Relaxed structures from a DFT study of gaseous SnMeBr2; name: dibromo(methyl)tin

They can include metastable forms and fragments. An ion may have rearranged or come apart. Learned potentials proposed many of the starting structures.

The neutral form of SnMeBr2 (2 Br, 1 C, 3 H and 1 Sn atoms, doublet), relaxed in ωB97X-D3(BJ):
7
pbc="F F F"
Sn 0.056 0.534 1.114
C 0.599 -0.183 -0.84
H -0.292 -0.669 -1.24
H 1.415 -0.897 -0.747
H 0.887 0.66 -1.466
Br -1.92 1.992 0.804
Br -0.746 -1.438 2.377

The cation of SnMeBr2 (2 Br, 1 C, 3 H and 1 Sn atoms, charge +1, singlet), relaxed in ωB97X-D3(BJ):
7
pbc="F F F"
Sn -0.506 0.202 0.806
C 0.595 -0.223 -0.93
H -0.042 -0.832 -1.575
H 1.484 -0.781 -0.636
H 0.845 0.722 -1.411
Br -1.72 2.213 1.113
Br -0.656 -1.3 2.632

The anion of SnMeBr2 (2 Br, 1 C, 3 H and 1 Sn atoms, charge -1, singlet), relaxed in ωB97X-D3(BJ):
7
pbc="F F F"
Sn 1.315 -0.656 0.081
C -0.792 -0.301 -0.42
H -1.104 0.658 -0.002
H -0.922 -0.279 -1.507
H -1.417 -1.096 0.002
Br 2.012 1.736 -0.767
Br 0.908 -0.063 2.613
